Relaxed structures: Fm-3m YB12(100) on Fm-3m YP(100)

5 cells of YB12(100) on 8 of YP(100), with [031] along [001]; the film is strained by −4.2% and −4.2% in the plane and +2.8% along its normal. The learned potential PET-MAD placed the film on the substrate, for up to three pairs of terminations. DFT then relaxed up to 6 Å on each side of the interface, with the rest of the substrate held and the rest of the film rigid, and the same atoms of each slab alone.

The interface (180 B, 40 P and 55 Y atoms), relaxed in r2SCAN+rVV10:
275
Lattice="8.018 8.018 0 -8.018 8.018 0 0 0 38.4" pbc="T T F"
P -2.004 2.008 7.461
P 2.005 2.008 7.461
P -6.013 6.017 7.461
P -2.004 6.017 7.461
P 2.005 6.017 7.461
P 6.014 6.017 7.461
P -2.004 10.026 7.461
P 2.005 10.026 7.461
Y -0.001 0.004 7.58
Y -4.01 4.013 7.58
Y 0 4.013 7.58
Y 4.008 4.013 7.58
Y -4.01 8.022 7.58
Y -0.001 8.022 7.58
Y 4.008 8.022 7.58
Y -0.001 12.031 7.58
Y -2.005 2.006 10.308
Y 2.004 2.006 10.308
P -0.003 4.011 10.334
P 4.006 4.011 10.334
Y -6.014 6.015 10.308
Y -2.005 6.015 10.308
Y 2.004 6.015 10.308
Y 6.013 6.015 10.308
P -4.012 8.02 10.334
P -0.003 8.02 10.334
P 4.006 8.02 10.334
P 8.015 8.02 10.334
Y -2.005 10.024 10.308
Y 2.004 10.024 10.308
P -0.003 12.029 10.334
P 4.006 12.029 10.334
Y 0 0 13.153
P -2.005 2.004 13.153
P 2.005 2.004 13.153
Y -4.009 4.009 13.153
Y 0 4.009 13.153
Y 4.009 4.009 13.153
P -6.013 6.013 13.153
P -2.005 6.014 13.153
P 2.005 6.014 13.153
P 6.014 6.013 13.153
Y -4.009 8.018 13.153
Y 0 8.018 13.153
Y 4.009 8.018 13.153
P -2.005 10.023 13.153
P 2.005 10.023 13.153
Y 0 12.027 13.153
P -4.01 8.017 15.843
P -0.001 12.026 15.939
P -0.001 4.008 16.008
P 3.998 4.044 15.969
Y -2.015 6.017 15.968
Y 1.994 6.026 15.992
Y 5.993 6.017 15.99
P -0.003 8.023 15.985
Y -6.005 10.017 15.968
Y 2.023 10.018 15.99
Y 6.022 10.009 15.992
Y -2.014 10.07 15.963
P 4.019 11.99 15.971
Y 2.013 13.982 15.963
P 0.001 16.029 15.985
P 4.008 8.017 16.149
Y -4.011 8.017 18.511
Y -7.901 8.018 18.741
Y -0.121 8.015 18.74
Y -0.003 12.026 18.708
Y -0.002 4.006 18.82
Y -3.987 4.057 18.768
P -5.888 9.956 18.85
P -1.978 10.149 18.805
Y -4.034 11.976 18.764
P 1.974 13.902 18.807
P 2.031 6.011 18.923
P -2.134 6.078 18.851
P 5.981 10.019 18.923
P 6.079 6.094 18.977
P 1.934 9.938 18.977
Y 4.006 8.016 19.209
B -3.211 6.689 20.531
B -4.814 9.342 20.53
B -1.897 11.361 20.471
B 1.89 12.687 20.471
B -1.491 2.916 20.61
B 1.484 5.096 20.611
B 4.913 5.933 20.586
B 3.098 10.098 20.586
B 1.505 10.982 20.717
B -1.513 13.067 20.717
B -0.035 2.109 20.818
B 0.027 5.903 20.817
B 1.583 6.776 20.845
B 6.428 9.254 20.845
B -4.687 7.531 20.948
B -3.341 8.5 20.948
B 3.159 11.678 20.985
B -3.167 12.37 20.984
B -0.044 0.541 21.083
B 0.037 7.472 21.082
B 4.426 7.136 21.747
B 3.585 8.894 21.747
B -2.027 4.006 21.781
B 2.019 4.006 21.782
B -2.837 5.663 21.813
B -5.189 10.367 21.812
B -1.289 10.454 21.796
B 1.281 13.594 21.796
B -0.433 8.796 21.852
B 0.412 10.288 21.929
B -0.421 13.76 21.929
B 0.425 15.252 21.852
B 1.154 2.541 22.032
B -1.162 5.471 22.03
B -5.89 7.024 22.026
B 2.742 7.404 21.952
B 5.267 8.626 21.952
B -2.137 9.006 22.026
B 3.688 3.808 22.076
B -3.696 4.205 22.077
B 3.482 6.416 23.232
B 5.605 7.446 23.224
B 2.406 8.585 23.225
B 0.794 9.128 23.244
B 4.526 9.613 23.233
B -0.293 11.223 23.238
B 0.283 12.824 23.237
B -0.801 14.92 23.245
B -2.921 3.191 23.271
B 0.803 3.748 23.255
B -0.809 4.266 23.253
B 2.911 4.82 23.272
B -3.989 5.403 23.302
B -5.609 5.876 23.303
B -1.913 6.42 23.292
B -6.654 8.005 23.294
B -1.373 8.024 23.293
B -6.114 9.608 23.291
B -2.416 10.155 23.304
B -4.036 10.628 23.301
Y -0.819 1.594 23.396
Y 0.812 6.417 23.396
Y -4.013 8.014 23.433
Y 2.392 11.22 23.374
Y -2.4 12.827 23.374
B -1.809 3.611 24.535
B 1.801 4.4 24.538
B 4.604 6.816 24.52
B -0.202 8.427 24.522
B 3.406 9.213 24.523
B -1.401 10.823 24.541
B 1.393 13.224 24.537
B 0.194 15.62 24.526
B 3.374 3.695 24.633
B -3.381 4.316 24.633
B -2.996 5.992 24.574
B 3.045 7.54 24.631
B 4.966 8.488 24.631
B -5.029 10.037 24.57
B 0.151 10.109 24.649
B -0.158 13.937 24.648
B 1.429 2.726 24.652
B -1.437 5.284 24.652
B -6.267 6.88 24.669
B -1.758 9.149 24.669
B -0.308 0.606 25.803
B -1.303 2.592 25.796
B 1.296 5.416 25.803
B 5.111 5.799 25.796
B -3.515 7.02 25.803
B 0.301 7.402 25.796
B -4.51 9.006 25.796
B 2.9 10.227 25.803
B -1.911 11.831 25.803
B 1.904 12.213 25.796
B 0.37 2.19 25.869
B -0.378 5.822 25.869
B 1.974 7.001 25.869
B -5.189 7.426 25.869
B -2.837 8.604 25.869
B 6.036 9.03 25.869
B 1.225 10.633 25.869
B 3.578 11.811 25.869
B -3.586 12.237 25.869
B -1.233 13.415 25.869
B 0.799 1.067 27.136
B -0.275 3.204 27.134
Y 2.401 3.204 27.141
Y -2.41 4.808 27.141
B 0.261 4.808 27.136
B 4.007 5.343 27.134
B 2.402 5.878 27.136
B -4.55 6.411 27.136
B 6.14 6.412 27.134
B -0.804 6.947 27.134
B -2.408 7.481 27.136
B 1.329 8.015 27.134
Y 4.005 8.015 27.141
B 6.675 8.015 27.136
B -5.615 8.55 27.134
B -3.482 9.619 27.134
Y -0.806 9.618 27.141
B 1.864 9.619 27.136
B 5.611 10.154 27.134
B 4.006 10.689 27.136
B -2.947 11.222 27.136
B 0.8 11.757 27.134
B -0.805 12.292 27.136
B 2.933 12.826 27.134
Y 0.797 14.429 27.141
B -0.22 0.428 28.405
B -1.392 2.773 28.407
B 1.384 5.239 28.405
B 5.023 5.981 28.407
B -3.427 6.842 28.405
B 0.212 7.584 28.407
B -4.599 9.188 28.407
B 2.988 10.05 28.405
B -1.823 11.653 28.405
B 1.816 12.395 28.407
B 0.194 2.101 28.468
B -0.202 5.911 28.469
B 1.798 6.912 28.468
B -5.013 7.515 28.469
B -3.013 8.515 28.468
B 6.212 9.118 28.469
B 1.402 10.722 28.469
B 3.401 11.723 28.468
B -3.409 12.326 28.469
B -1.409 13.326 28.468
B -1.898 3.785 29.642
B 1.889 4.229 29.647
B -2.922 5.832 29.647
B 4.516 6.992 29.642
B -0.295 8.596 29.642
B 3.492 9.039 29.647
B -5.105 10.2 29.642
B -1.319 10.643 29.647
B 1.309 13.407 29.642
B 0.285 15.454 29.647
B 1.216 2.611 29.704
B 3.589 3.799 29.71
B -3.595 4.215 29.704
B -1.222 5.402 29.71
B -6.033 7.006 29.71
B 2.82 7.422 29.704
B 5.193 8.609 29.71
B -1.991 9.026 29.704
B 0.382 10.213 29.71
B -0.388 13.836 29.704
Y -0.806 1.598 30.901
Y 0.797 6.409 30.901
Y -4.013 8.013 30.901
Y 2.401 11.22 30.901
Y -2.41 12.823 30.901
B -2.919 3.282 30.975
B 0.859 3.705 30.972
B -0.874 4.287 30.968
B 2.919 4.752 30.962
B -3.952 5.308 30.972
B -5.685 5.891 30.968
B -1.891 6.356 30.962
B 3.495 6.489 30.975
B 5.54 7.494 30.968
B -6.702 7.96 30.962
B -1.315 8.092 30.975
B 2.463 8.516 30.972
B 0.729 9.098 30.968
B 4.523 9.563 30.962
B -6.126 9.696 30.975
B -2.348 10.119 30.972
B -4.082 10.701 30.968
B -0.288 11.167 30.962
B 0.288 12.903 30.975
B -0.744 14.93 30.972

The strained slab of Fm-3m YB12(100) alone (180 B and 15 Y atoms), relaxed in r2SCAN+rVV10:
195
Lattice="8.018 8.018 0 -8.018 8.018 0 0 0 24" pbc="T T F"
B -0.065 1.969 6.924
B 0.051 6.036 6.912
B 1.538 6.78 6.924
B -4.76 7.639 6.912
B -3.273 8.383 6.924
B 6.465 9.243 6.912
B 1.654 10.847 6.912
B 3.142 11.591 6.924
B -3.157 12.451 6.912
B -1.669 13.194 6.924
B -0.196 0.363 6.969
B -1.428 2.828 6.971
B 1.408 5.175 6.969
B 4.987 6.035 6.971
B -3.403 6.778 6.969
B 0.176 7.639 6.971
B -4.635 9.242 6.971
B 3.011 9.985 6.969
B -1.8 11.589 6.969
B 1.78 12.45 6.971
B -2.005 3.99 7.902
B 1.992 4.016 7.902
B -2.819 5.619 7.902
B 4.41 7.198 7.903
B -0.401 8.801 7.903
B 3.595 8.827 7.901
B -5.212 10.405 7.902
B -1.216 10.431 7.901
B 1.203 13.612 7.902
B 0.388 15.241 7.902
B 1.122 2.563 8.028
B 3.675 3.84 8.023
B -3.689 4.167 8.028
B -1.135 5.443 8.023
B -5.946 7.047 8.023
B 2.725 7.374 8.028
B 5.279 8.651 8.022
B -2.086 8.978 8.028
B 0.468 10.254 8.023
B -0.482 13.789 8.028
B -2.953 3.204 9.324
B 0.795 3.732 9.324
B -0.806 4.282 9.322
B 2.941 4.8 9.324
B -4.016 5.336 9.324
B -5.616 5.885 9.322
B -1.869 6.404 9.324
B 3.461 6.411 9.324
B 5.609 7.489 9.322
B -6.68 8.008 9.324
B -1.349 8.014 9.324
B 2.399 8.543 9.324
B 0.798 9.092 9.322
B -6.16 9.618 9.324
B 4.545 9.611 9.323
B -2.412 10.147 9.324
B -4.013 10.696 9.322
B -0.266 11.215 9.324
B 0.254 12.825 9.324
B -0.809 14.957 9.324
Y -0.807 1.598 9.512
Y 0.797 6.409 9.513
Y -4.014 8.013 9.513
Y 2.4 11.22 9.512
Y -2.411 12.824 9.512
B -1.815 3.611 10.597
B 1.804 4.397 10.601
B -3.007 6 10.601
B 4.6 6.818 10.597
B -0.211 8.422 10.597
B 3.407 9.207 10.601
B -5.022 10.025 10.597
B -1.404 10.811 10.601
B 1.392 13.233 10.597
B 0.2 15.622 10.601
B 1.439 2.722 10.714
B 3.361 3.681 10.715
B -3.372 4.325 10.714
B -1.45 5.285 10.715
B -6.261 6.889 10.715
B 3.042 7.533 10.714
B 4.964 8.492 10.715
B -1.769 9.136 10.714
B 0.153 10.096 10.715
B -0.165 13.947 10.714
B -0.309 0.604 11.872
B 0.369 2.188 11.938
B -1.305 2.59 11.864
B 1.294 5.415 11.872
B -0.38 5.821 11.938
B 5.11 5.797 11.864
B -3.516 7.019 11.872
B 1.972 6.999 11.938
B -5.191 7.425 11.938
B 0.299 7.401 11.864
B -2.839 8.603 11.938
B -4.512 9.005 11.864
B 6.034 9.028 11.938
B 2.898 10.226 11.872
B 1.224 10.632 11.938
B -1.913 11.829 11.872
B 3.576 11.81 11.938
B -3.587 12.235 11.938
B 1.903 12.212 11.864
B -1.235 13.414 11.938
B 0.797 1.066 13.204
B -0.276 3.203 13.202
Y 2.399 3.202 13.21
Y -2.411 4.806 13.21
B 0.259 4.806 13.204
B 4.005 5.341 13.203
B 2.401 5.877 13.204
B -4.552 6.41 13.204
B 6.138 6.41 13.202
B -0.806 6.945 13.203
B -2.41 7.48 13.204
B 1.327 8.014 13.202
Y 4.003 8.013 13.21
B 6.673 8.014 13.204
B -5.616 8.549 13.203
B -3.483 9.617 13.202
Y -0.808 9.617 13.21
B 1.862 9.617 13.204
B 5.609 10.152 13.203
B 4.004 10.687 13.204
B -2.948 11.221 13.204
B 0.798 11.756 13.203
B -0.806 12.291 13.204
B 2.931 12.825 13.202
Y 0.796 14.428 13.21
B -0.221 0.426 14.474
B 0.193 2.099 14.536
B -1.393 2.772 14.475
B 1.382 5.237 14.474
B -0.204 5.91 14.538
B 5.021 5.979 14.475
B -3.429 6.841 14.474
B 1.796 6.91 14.536
B -5.014 7.513 14.538
B 0.21 7.583 14.475
B -3.015 8.514 14.536
B 6.211 9.117 14.538
B -4.601 9.186 14.475
B 2.986 10.048 14.474
B 1.4 10.721 14.538
B -1.825 11.652 14.474
B 3.4 11.721 14.536
B -3.411 12.324 14.538
B 1.814 12.394 14.475
B -1.411 13.325 14.536
B -1.9 3.784 15.711
B 1.887 4.227 15.715
B -2.924 5.831 15.715
B 4.515 6.991 15.711
B -0.296 8.595 15.711
B 3.49 9.038 15.715
B -5.107 10.198 15.711
B -1.32 10.642 15.715
B 1.307 13.405 15.711
B 0.283 15.453 15.715
B 1.214 2.61 15.773
B 3.587 3.797 15.779
B -3.597 4.213 15.773
B -1.223 5.401 15.779
B -6.034 7.004 15.779
B 2.818 7.421 15.773
B 5.191 8.608 15.779
B -1.993 9.024 15.773
B 0.38 10.212 15.779
B -0.389 13.835 15.773
Y -0.808 1.597 16.97
B -2.921 3.28 17.043
B 0.857 3.704 17.04
B -0.876 4.285 17.036
B 2.918 4.751 17.03
B -3.953 5.307 17.04
B -5.687 5.889 17.036
B -1.893 6.355 17.03
Y 0.796 6.408 16.97
B 3.494 6.487 17.043
B 5.538 7.493 17.036
B -6.704 7.958 17.03
Y -4.015 8.011 16.97
B -1.317 8.091 17.043
B 2.461 8.514 17.04
B 0.728 9.096 17.036
B 4.521 9.562 17.03
B -6.128 9.695 17.043
B -2.35 10.118 17.04
B -4.083 10.7 17.036
B -0.29 11.165 17.03
Y 2.399 11.218 16.97
Y -2.412 12.822 16.97
B 0.286 12.902 17.043
B -0.746 14.929 17.04

The interface (180 B, 40 P and 55 Y atoms), relaxed in r2SCAN+rVV10:
275
Lattice="8.018 8.018 0 -8.018 8.018 0 0 0 38.4" pbc="T T F"
P -2.004 2.008 7.168
P 2.005 2.008 7.168
P -6.013 6.017 7.168
P -2.004 6.017 7.168
P 2.005 6.017 7.168
P 6.014 6.017 7.168
P -2.004 10.026 7.168
P 2.005 10.026 7.168
Y -0.001 0.004 7.287
Y -4.01 4.013 7.287
Y 0 4.013 7.287
Y 4.008 4.013 7.287
Y -4.01 8.022 7.287
Y -0.001 8.022 7.287
Y 4.008 8.022 7.287
Y -0.001 12.031 7.287
Y -2.005 2.006 10.014
Y 2.004 2.006 10.014
P -0.003 4.011 10.041
P 4.006 4.011 10.041
Y -6.014 6.015 10.014
Y -2.005 6.015 10.014
Y 2.004 6.015 10.014
Y 6.013 6.015 10.014
P -4.012 8.02 10.041
P -0.003 8.02 10.041
P 4.006 8.02 10.041
P 8.015 8.02 10.041
Y -2.005 10.024 10.014
Y 2.004 10.024 10.014
P -0.003 12.029 10.041
P 4.006 12.029 10.041
Y 0 0 12.859
P -2.005 2.004 12.859
P 2.005 2.004 12.859
Y -4.009 4.009 12.859
Y 0 4.009 12.859
Y 4.009 4.009 12.859
P -6.013 6.013 12.859
P -2.005 6.014 12.859
P 2.005 6.014 12.859
P 6.014 6.013 12.859
Y -4.009 8.018 12.859
Y 0 8.018 12.859
Y 4.009 8.018 12.859
P -2.005 10.023 12.859
P 2.005 10.023 12.859
Y 0 12.027 12.859
Y -1.981 6.045 15.643
P -4.077 8.022 15.6
Y 2.003 13.982 15.638
Y -1.962 1.97 15.716
Y 1.968 2.04 15.665
P -3.961 4.014 15.663
P -0.003 4.021 15.732
P 3.968 4.008 15.719
Y 2.002 6.05 15.695
P 4.041 8.012 15.727
P 0.005 8.066 15.684
Y -2.026 10.04 15.68
Y 2.039 10.016 15.705
P 0.01 12.008 15.727
Y -2.012 14.002 15.707
P -7.965 7.976 15.75
Y -4.161 8.006 18.203
Y -3.805 4.047 18.372
P -2.103 6.205 18.434
Y -0.082 4.225 18.548
P 1.923 6.124 18.487
Y -0.085 8.137 18.511
P -2.213 9.919 18.507
P 2.16 10.131 18.52
Y 0.007 11.875 18.54
P -1.99 13.899 18.521
P -1.86 1.933 18.612
Y 3.89 4.018 18.58
Y 4.049 8.025 18.604
Y 0.002 15.826 18.566
P 1.888 2.054 18.966
P 2.123 13.89 19
B -4.975 5.998 21.067
B -5.656 9.744 21.081
B -3.38 5.314 21.237
B 0.052 11.382 21.216
B 0.01 15.398 21.242
Y -0.267 1.931 21.291
B -2.495 3.729 21.251
B -0.358 4.682 21.273
B 3.691 4.942 21.277
B -1.065 6.537 21.304
Y 1.466 6.538 21.289
B 3.989 6.827 21.283
B -6.371 8.196 21.266
B -0.442 8.186 21.253
Y -3.28 8.287 21.254
B 3.029 8.487 21.272
B 1.261 9.032 21.288
B -1.689 10.683 21.265
B -3.379 11.305 21.252
Y 2.832 11.328 21.26
Y -1.79 13.225 21.313
B 5.127 10.127 21.503
B 0.728 12.884 21.483
B 1.175 4.069 21.573
B 6.43 7.751 21.556
B -4.442 10.301 22.275
B 1.893 2.839 22.439
B -2.401 6.27 22.378
B -5.519 7.133 22.386
B -1.304 9.314 22.39
B 2.023 13.434 22.384
B -1.27 3.906 22.543
B 2.45 4.607 22.503
B 5.203 7.143 22.506
B 5.705 8.896 22.526
B 3.977 9.419 22.467
B 0.867 10.328 22.466
B 0.333 14.133 22.526
B -0.759 10.984 22.642
B -2.818 4.614 22.707
B -0.816 5.572 22.69
B -7.164 7.742 22.67
B 3.595 7.743 22.694
B 0.332 8.672 22.656
B -3.987 11.989 22.665
B -3.939 9.275 23.619
B -2.917 7.262 23.669
B -4.577 7.67 23.709
B -2.277 8.846 23.71
B 3.5 10.479 23.734
B 2.522 12.463 23.713
B 0.936 2.374 23.79
B -0.722 2.89 23.775
B 1.908 5.648 23.77
B 5.679 6.086 23.771
B 6.702 9.303 23.832
B 1.849 10.881 23.75
B -0.678 13.623 23.814
B 0.341 0.759 23.864
B -3.836 4.055 23.889
B 0.229 6.07 23.902
B 2.554 7.238 23.901
B 0.876 7.675 23.862
B -1.281 11.995 23.857
B -2.953 12.485 23.885
B -3.958 6.677 25.045
B -1.837 7.742 25.047
B -4.991 8.798 25.037
B -2.906 9.836 25.04
B -1.812 2.375 25.093
B 0.355 3.436 25.078
Y 3.003 3.447 25.088
Y -1.808 5.04 25.121
B 0.891 5.015 25.105
B -4.517 5.087 25.096
B 4.597 5.602 25.111
B 3.009 6.096 25.116
Y -6.617 6.659 25.08
B -0.251 7.194 25.127
B 7.242 8.243 25.106
B 1.942 8.29 25.128
Y 4.604 8.258 25.12
B -6.58 9.35 25.102
Y -0.211 9.856 25.052
B 2.453 9.881 25.076
B 4.61 10.892 25.091
B -2.363 11.425 25.12
B 1.412 11.995 25.062
B -0.167 12.558 25.1
B -1.283 14.672 25.089
B 0.383 0.666 26.36
B -1.2 1.344 26.433
B 0.787 2.34 26.432
B -0.795 3.018 26.367
B 1.987 5.477 26.36
B 0.404 6.154 26.433
B 5.619 6.225 26.367
B -2.824 7.08 26.36
B 2.391 7.151 26.432
B -4.407 7.758 26.433
B 0.808 7.828 26.367
B -2.42 8.754 26.432
B -4.003 9.432 26.367
B 3.59 10.288 26.36
B 2.008 10.965 26.433
B -1.221 11.891 26.36
B 3.995 11.961 26.432
B -2.803 12.569 26.433
B 2.412 12.639 26.367
B -0.816 13.565 26.432
B -1.323 4.074 27.576
B 2.514 4.419 27.57
B -2.297 6.022 27.57
B 5.091 7.281 27.576
B -7.108 7.626 27.57
B 0.281 8.884 27.576
B 4.117 9.229 27.57
B -4.53 10.488 27.576
B -0.694 10.833 27.57
B 1.884 13.695 27.576
B 1.815 2.854 27.671
B -2.995 4.457 27.671
B -0.626 5.641 27.671
B -5.436 7.245 27.671
B 3.419 7.665 27.671
B 5.789 8.848 27.671
B -1.392 9.268 27.671
B 0.978 10.452 27.671
B -3.833 12.055 27.671
B 0.212 14.079 27.671
Y -0.208 1.841 28.806
Y 1.395 6.652 28.806
Y -3.415 8.256 28.806
Y 2.999 11.463 28.806
Y -1.812 13.066 28.806
B -2.341 3.453 28.947
B 1.41 3.983 28.947
B -0.216 4.515 28.948
B 3.523 5.042 28.946
B -3.401 5.587 28.947
B -5.027 6.118 28.948
B -1.288 6.645 28.946
B 4.073 6.66 28.947
B 6.199 7.722 28.948
B -6.098 8.249 28.946
B -0.738 8.263 28.947
B 3.013 8.794 28.947
B 1.388 9.325 28.948
B -5.549 9.867 28.947
B 5.127 9.852 28.946
B -1.798 10.398 28.947
B -3.423 10.929 28.948
B 0.316 11.456 28.946
B 0.866 13.074 28.947
B -0.194 15.209 28.947
B -1.173 3.768 30.235
B 2.36 4.725 30.242
B -2.451 6.328 30.242
B 5.242 6.975 30.235
B -7.261 7.932 30.242
B 0.431 8.579 30.235
B 3.964 9.536 30.242
B -4.38 10.183 30.235
B -0.847 11.139 30.242
B 2.034 13.39 30.235
B 2.188 3.038 30.384
B 3.813 3.852 30.386
B -2.623 4.642 30.384
B -0.998 5.455 30.386
B -5.808 7.059 30.386
B 3.791 7.849 30.384
B 5.417 8.663 30.386
B -1.019 9.453 30.384
B 0.606 10.266 30.386
B 0.584 14.263 30.384
B 0.165 1.101 31.317
B 1.04 2.47 31.341
B -0.581 2.586 31.311
B -3.771 4.073 31.341
B 1.769 5.912 31.317
B 0.152 6.03 31.341
B 2.643 7.28 31.341
B 1.022 7.397 31.311
B -3.042 7.516 31.317
B -4.659 7.634 31.341
B -2.168 8.884 31.341
B -3.788 9 31.311
B 6.566 9.237 31.341
B 3.373 10.723 31.317
B 1.755 10.841 31.341
B 2.626 12.208 31.311
B -1.438 12.327 31.317
B -3.056 12.444 31.341
B -0.564 13.695 31.341
B -2.185 13.811 31.311

The strained slab of Fm-3m YB12(100) alone (180 B and 15 Y atoms), relaxed in r2SCAN+rVV10:
195
Lattice="8.018 8.018 0 -8.018 8.018 0 0 0 24" pbc="T T F"
B 4.008 6.971 6.911
B -6.321 8.072 6.903
B -1.448 10.493 6.895
B 0.147 11.325 6.94
B 0.091 15.28 6.942
B -2.237 3.718 6.989
B -0.467 4.631 6.97
B -3.11 5.458 6.987
B -1.306 6.381 6.996
B 3.196 8.565 6.952
Y -0.165 1.874 7.138
Y 1.415 6.637 7.135
Y -3.351 8.206 7.091
Y 3.068 11.434 7.109
Y -1.743 13.084 7.111
B 6.48 7.668 7.223
B -0.79 8 7.241
B 1.656 9.22 7.224
B -5.641 9.54 7.244
B -3.032 10.84 7.237
B 0.803 12.877 7.178
B 1.098 4.108 7.298
B 3.666 5.383 7.26
B -4.708 6.01 7.25
B 5.264 10.128 7.27
B -4.389 10.288 8.094
B -3.824 12.054 8.138
B 1.888 2.88 8.166
B 2.453 4.617 8.181
B -5.435 7.166 8.207
B 5.25 7.153 8.223
B 0.426 8.647 8.23
B 5.845 8.87 8.233
B -1.279 9.262 8.219
B 4.114 9.413 8.245
B 0.982 10.374 8.218
B 2.035 13.442 8.196
B 0.34 14.08 8.252
B -1.222 3.948 8.391
B -2.887 4.481 8.39
B -0.657 5.603 8.391
B -2.33 6.148 8.38
B -7.089 7.697 8.393
B 3.622 7.749 8.399
B -0.673 10.894 8.386
B 0.953 2.377 9.534
B 1.997 5.591 9.53
B 5.716 6.135 9.508
B -4.485 7.705 9.519
B 0.936 7.708 9.543
B -2.273 8.814 9.519
B -3.914 9.334 9.466
B 3.58 10.375 9.537
B 1.941 10.888 9.525
B -2.859 12.513 9.503
B 2.501 12.506 9.521
B -0.658 13.597 9.539
B 0.414 0.729 9.588
B -1.22 1.291 9.553
B -0.686 2.926 9.572
B -3.875 3.985 9.6
B 0.344 6.091 9.601
B -2.836 7.179 9.561
B 2.59 7.216 9.607
B -1.213 11.948 9.574
B -1.768 2.35 10.84
B 0.416 3.435 10.839
Y 3.048 3.448 10.806
Y -1.765 5.047 10.803
B 0.934 5.022 10.841
B -4.464 5.062 10.834
B 4.654 5.558 10.82
B 3.068 6.088 10.845
Y -6.574 6.643 10.831
B -3.941 6.655 10.827
B -0.162 7.208 10.839
B -1.75 7.748 10.826
B 7.302 8.243 10.841
Y 4.655 8.252 10.83
B -4.96 8.807 10.817
B -6.542 9.35 10.844
B -2.859 9.864 10.812
Y -0.163 9.852 10.837
B 2.488 9.855 10.833
B 4.661 10.894 10.84
B -2.344 11.461 10.828
B 1.44 11.982 10.829
B -0.139 12.538 10.838
B -1.234 14.669 10.822
B 1.971 8.271 10.852
B 0.43 0.66 12.106
B -0.748 3.012 12.112
B 2.034 5.471 12.106
B 5.667 6.219 12.112
B -2.777 7.075 12.106
B 0.856 7.823 12.112
B -3.955 9.426 12.112
B 3.638 10.282 12.106
B -1.173 11.886 12.106
B 2.459 12.633 12.112
B -1.152 1.338 12.179
B 0.835 2.334 12.178
B 0.451 6.149 12.179
B 2.438 7.145 12.178
B -4.359 7.752 12.179
B -2.372 8.749 12.178
B 2.055 10.96 12.179
B 4.042 11.956 12.178
B -2.756 12.563 12.179
B -0.769 13.559 12.178
B -1.276 4.068 13.321
B 2.561 4.413 13.315
B -2.25 6.016 13.315
B 5.139 7.275 13.321
B -7.061 7.62 13.315
B 0.328 8.879 13.321
B 4.165 9.224 13.315
B -4.483 10.482 13.321
B -0.646 10.827 13.315
B 1.932 13.689 13.321
B 1.863 2.848 13.416
B -2.948 4.452 13.416
B -0.578 5.635 13.416
B -5.389 7.239 13.416
B 3.466 7.659 13.416
B 5.836 8.842 13.416
B -1.344 9.263 13.416
B 1.025 10.446 13.416
B -3.785 12.05 13.416
B 0.259 14.073 13.416
Y -0.161 1.835 14.551
Y 1.443 6.646 14.551
Y -3.368 8.25 14.551
Y 3.046 11.457 14.551
Y -1.764 13.061 14.551
B -2.294 3.447 14.693
B 1.457 3.978 14.693
B -0.168 4.509 14.694
B 3.571 5.036 14.691
B -3.354 5.581 14.693
B -4.979 6.113 14.694
B -1.24 6.64 14.691
B 4.12 6.654 14.693
B 6.246 7.716 14.694
B -6.051 8.243 14.691
B -0.69 8.258 14.693
B 3.061 8.789 14.693
B 1.435 9.32 14.694
B 5.174 9.847 14.691
B -5.501 9.861 14.693
B -1.75 10.392 14.693
B -3.376 10.923 14.694
B 0.363 11.45 14.691
B 0.913 13.069 14.693
B -0.146 15.203 14.693
B -1.125 3.763 15.981
B 2.408 4.719 15.988
B -2.403 6.323 15.988
B 5.289 6.97 15.981
B -7.214 7.926 15.988
B 0.478 8.573 15.981
B 4.011 9.53 15.988
B -4.333 10.177 15.981
B -0.8 11.133 15.988
B 2.082 13.384 15.981
B 2.235 3.032 16.13
B -2.576 4.636 16.13
B -0.95 5.45 16.132
B -5.761 7.053 16.132
B 3.839 7.843 16.13
B 5.464 8.657 16.132
B -0.972 9.447 16.13
B 0.653 10.261 16.132
B -4.157 11.864 16.132
B 0.632 14.258 16.13
B 0.213 1.096 17.062
B 1.087 2.464 17.086
B -0.534 2.58 17.057
B -3.724 4.067 17.086
B 1.817 5.907 17.062
B 0.199 6.024 17.086
B 2.691 7.275 17.086
B 1.07 7.391 17.057
B -2.994 7.51 17.062
B -4.612 7.628 17.086
B -2.12 8.878 17.086
B -3.741 8.995 17.057
B 6.614 9.232 17.086
B 3.42 10.717 17.062
B 1.803 10.835 17.086
B 2.673 12.202 17.057
B -1.391 12.321 17.062
B -3.008 12.439 17.086
B -0.517 13.689 17.086
B -2.137 13.806 17.057
